Relaxed structures: Fm-3m Co2FeAl(100) on Pm-3m HoTl(100)

4 cells of Co2FeAl(100) on 5 of HoTl(100), with [01-1] along [012]; the film is strained by +4.5% and +4.5% in the plane and −5.0% along its normal. The learned potential PET-MAD placed the film on the substrate, for up to three pairs of terminations. DFT then relaxed up to 6 Å on each side of the interface, with the rest of the substrate held and the rest of the film rigid, and the same atoms of each slab alone.

The interface (20 Al, 40 Co, 20 Fe, 20 Ho and 20 Tl atoms), relaxed in r2SCAN+rVV10:
120
Lattice="3.7311 7.4621 0 -7.4621 3.7311 0 0 0 40.96" pbc="T T F"
Tl -1.864 1.862 6.8
Tl -5.595 5.593 6.8
Tl -1.864 5.593 6.8
Tl 1.867 5.593 6.8
Tl -1.864 9.324 6.8
Ho 0.001 0 8.533
Ho -3.73 3.731 8.533
Ho 0.001 3.731 8.533
Ho -3.73 7.462 8.533
Ho 0.001 7.462 8.533
Tl -1.859 1.87 10.385
Tl -5.59 5.601 10.385
Tl -1.859 5.601 10.385
Tl 1.873 5.601 10.385
Tl -1.859 9.332 10.385
Ho 0 0 12.329
Ho -3.731 3.731 12.329
Ho 0 3.731 12.329
Ho -3.731 7.462 12.329
Ho 0 7.462 12.329
Tl -1.866 1.865 14.194
Tl -5.597 5.597 14.194
Tl -1.866 5.597 14.194
Tl 1.865 5.597 14.194
Tl -1.866 9.328 14.194
Ho -3.745 3.771 16.046
Ho -3.728 7.421 16.05
Ho -0.042 0.094 16.136
Ho 0.042 7.38 16.128
Ho -0.006 3.73 16.154
Tl -1.871 9.329 17.648
Tl -1.97 1.994 17.993
Tl 1.966 5.483 17.974
Tl -1.987 5.486 18.054
Tl -5.496 5.705 18.055
Ho -0.152 0.205 19.784
Ho 0.124 7.255 19.754
Ho -4.143 3.378 19.924
Ho -3.346 7.823 19.915
Ho 0.025 3.747 20.002
Co 2.129 5.857 21.349
Co -2.202 1.528 21.382
Co 0.724 1.972 21.67
Co -2.956 4.567 21.744
Co -0.876 5.515 21.656
Co -4.608 6.616 21.707
Co -1.392 8.185 21.705
Co -2.366 10.399 21.699
Fe -0.52 0.342 22.874
Fe -4.019 2.397 22.917
Al -1.266 3.213 22.876
Fe 1.232 4.21 22.909
Al 0.536 7.112 22.869
Al -3.532 8.746 22.918
Al -5.092 4.802 23.066
Fe -2.481 6.335 23.079
Co -0.53 5.202 24.248
Co -2.301 1.415 24.287
Co 0.467 2.241 24.28
Co -6.141 3.132 24.315
Co -3.172 4.195 24.328
Co 2.232 6.027 24.291
Co -4.367 6.953 24.332
Co -1.404 8.015 24.305
Al -0.499 0.425 25.652
Al -4.197 2.348 25.663
Fe -1.388 3.255 25.654
Al 1.3 4.188 25.661
Fe -5.166 5.083 25.685
Al -2.369 6.086 25.68
Fe 0.427 7.01 25.653
Fe -3.33 8.825 25.668
Co -2.368 1.386 27.032
Co 0.43 2.318 27.032
Co -6.099 3.251 27.032
Co -3.301 4.184 27.032
Co -0.503 5.117 27.032
Co 2.296 6.049 27.032
Co -4.234 6.982 27.032
Co -1.435 7.915 27.032
Fe -0.503 0.453 28.372
Fe -4.234 2.318 28.372
Al -1.435 3.251 28.372
Fe 1.363 4.184 28.372
Al -5.166 5.117 28.372
Fe -2.368 6.049 28.372
Al 0.43 6.982 28.372
Al -3.301 8.848 28.372
Co -2.368 1.386 29.713
Co 0.43 2.318 29.713
Co -6.099 3.251 29.713
Co -3.301 4.184 29.713
Co -0.503 5.117 29.713
Co 2.296 6.049 29.713
Co -4.234 6.982 29.713
Co -1.435 7.915 29.713
Al -0.503 0.453 31.054
Al -4.234 2.318 31.054
Fe -1.435 3.251 31.054
Al 1.363 4.184 31.054
Fe -5.166 5.117 31.054
Al -2.368 6.049 31.054
Fe 0.43 6.982 31.054
Fe -3.301 8.848 31.054
Co -2.368 1.386 32.394
Co 0.43 2.318 32.394
Co -6.099 3.251 32.394
Co -3.301 4.184 32.394
Co -0.503 5.117 32.394
Co 2.296 6.049 32.394
Co -4.234 6.982 32.394
Co -1.435 7.915 32.394
Fe -0.503 0.453 33.735
Fe -4.234 2.318 33.735
Al -1.435 3.251 33.735
Fe 1.363 4.184 33.735
Al -5.166 5.117 33.735
Fe -2.368 6.049 33.735
Al 0.43 6.982 33.735
Al -3.301 8.848 33.735

The strained slab of Fm-3m Co2FeAl(100) alone (20 Al, 40 Co and 20 Fe atoms), relaxed in r2SCAN+rVV10:
80
Lattice="3.7311 7.4621 0 -7.4621 3.7311 0 0 0 25.6" pbc="T T F"
Co -2.308 1.607 6.649
Co -6.039 3.472 6.649
Co -0.442 5.338 6.649
Co -4.174 7.203 6.649
Co 0.262 2.081 6.711
Co -3.469 3.947 6.711
Co 2.127 5.812 6.711
Co -1.604 7.678 6.711
Fe -0.583 0.393 8.029
Fe -4.314 2.259 8.029
Fe 1.283 4.124 8.029
Fe -2.448 5.99 8.029
Al -1.445 3.331 8.053
Al -5.176 5.197 8.053
Al 0.421 7.063 8.053
Al -3.311 8.928 8.053
Co -2.407 1.408 9.395
Co 0.373 2.303 9.403
Co -6.138 3.274 9.395
Co -3.358 4.169 9.403
Co -0.541 5.139 9.395
Co 2.238 6.034 9.403
Co -4.272 7.005 9.395
Co -1.493 7.9 9.403
Al -0.555 0.448 10.758
Al -4.286 2.313 10.758
Fe -1.483 3.257 10.764
Al 1.31 4.179 10.758
Fe -5.214 5.122 10.764
Al -2.421 6.044 10.758
Fe 0.383 6.988 10.764
Fe -3.348 8.853 10.764
Co -2.417 1.388 12.13
Co 0.381 2.321 12.13
Co -6.148 3.253 12.13
Co -3.35 4.186 12.13
Co -0.552 5.119 12.13
Co 2.247 6.051 12.13
Co -4.283 6.984 12.13
Co -1.484 7.917 12.13
Fe -0.552 0.455 13.47
Fe -4.283 2.321 13.47
Al -1.484 3.253 13.47
Fe 1.314 4.186 13.47
Al -5.215 5.119 13.47
Fe -2.417 6.051 13.47
Al 0.381 6.984 13.47
Al -3.35 8.85 13.47
Co -2.417 1.388 14.811
Co 0.381 2.321 14.811
Co -6.148 3.253 14.811
Co -3.35 4.186 14.811
Co -0.552 5.119 14.811
Co 2.247 6.051 14.811
Co -4.283 6.984 14.811
Co -1.484 7.917 14.811
Al -0.552 0.455 16.152
Al -4.283 2.321 16.152
Fe -1.484 3.253 16.152
Al 1.314 4.186 16.152
Fe -5.215 5.119 16.152
Al -2.417 6.051 16.152
Fe 0.381 6.984 16.152
Fe -3.35 8.85 16.152
Co -2.417 1.388 17.492
Co 0.381 2.321 17.492
Co -6.148 3.253 17.492
Co -3.35 4.186 17.492
Co -0.552 5.119 17.492
Co 2.247 6.051 17.492
Co -4.283 6.984 17.492
Co -1.484 7.917 17.492
Fe -0.552 0.455 18.833
Fe -4.283 2.321 18.833
Al -1.484 3.253 18.833
Fe 1.314 4.186 18.833
Al -5.215 5.119 18.833
Fe -2.417 6.051 18.833
Al 0.381 6.984 18.833
Al -3.35 8.85 18.833

The strained slab of Fm-3m Co2FeAl(100) alone (20 Al, 40 Co and 20 Fe atoms), relaxed in r2SCAN+rVV10:
80
Lattice="3.7311 7.4621 0 -7.4621 3.7311 0 0 0 25.6" pbc="T T F"
Al 0.975 2.823 6.68
Al -2.756 4.689 6.68
Al 2.841 6.554 6.68
Al -0.89 8.42 6.68
Fe -1.822 1.891 6.754
Fe -5.553 3.756 6.754
Fe 0.044 5.621 6.754
Fe -3.688 7.487 6.754
Co 0.043 0.957 7.944
Co -3.688 2.823 7.944
Co -0.89 3.756 7.943
Co 1.909 4.688 7.944
Co -4.621 5.622 7.943
Co -1.822 6.554 7.944
Co 0.976 7.487 7.943
Co -2.755 9.353 7.943
Al -1.822 1.89 9.402
Fe 0.976 2.823 9.419
Al -5.553 3.756 9.402
Fe -2.755 4.689 9.419
Al 0.043 5.621 9.402
Fe 2.842 6.554 9.419
Al -3.688 7.487 9.402
Fe -0.889 8.419 9.419
Co 0.043 0.958 10.732
Co -3.688 2.823 10.732
Co -0.889 3.756 10.731
Co 1.909 4.689 10.732
Co -4.621 5.621 10.731
Co -1.822 6.554 10.732
Co 0.976 7.487 10.731
Co -2.755 9.352 10.731
Fe -1.822 1.89 12.13
Al 0.976 2.823 12.13
Fe -5.553 3.756 12.13
Al -2.755 4.689 12.13
Fe 0.043 5.621 12.13
Al 2.841 6.554 12.13
Fe -3.688 7.487 12.13
Al -0.889 8.42 12.13
Co 0.043 0.958 13.47
Co -3.688 2.823 13.47
Co -0.889 3.756 13.47
Co 1.909 4.689 13.47
Co -4.621 5.621 13.47
Co -1.822 6.554 13.47
Co 0.976 7.487 13.47
Co -2.755 9.352 13.47
Al -1.822 1.89 14.811
Fe 0.976 2.823 14.811
Al -5.553 3.756 14.811
Fe -2.755 4.689 14.811
Al 0.043 5.621 14.811
Fe 2.841 6.554 14.811
Al -3.688 7.487 14.811
Fe -0.889 8.42 14.811
Co 0.043 0.958 16.152
Co -3.688 2.823 16.152
Co -0.889 3.756 16.152
Co 1.909 4.689 16.152
Co -4.621 5.621 16.152
Co -1.822 6.554 16.152
Co 0.976 7.487 16.152
Co -2.755 9.352 16.152
Fe -1.822 1.89 17.492
Al 0.976 2.823 17.492
Fe -5.553 3.756 17.492
Al -2.755 4.689 17.492
Fe 0.043 5.621 17.492
Al 2.841 6.554 17.492
Fe -3.688 7.487 17.492
Al -0.889 8.42 17.492
Co 0.043 0.958 18.833
Co -3.688 2.823 18.833
Co -0.889 3.756 18.833
Co 1.909 4.689 18.833
Co -4.621 5.621 18.833
Co -1.822 6.554 18.833
Co 0.976 7.487 18.833
Co -2.755 9.352 18.833
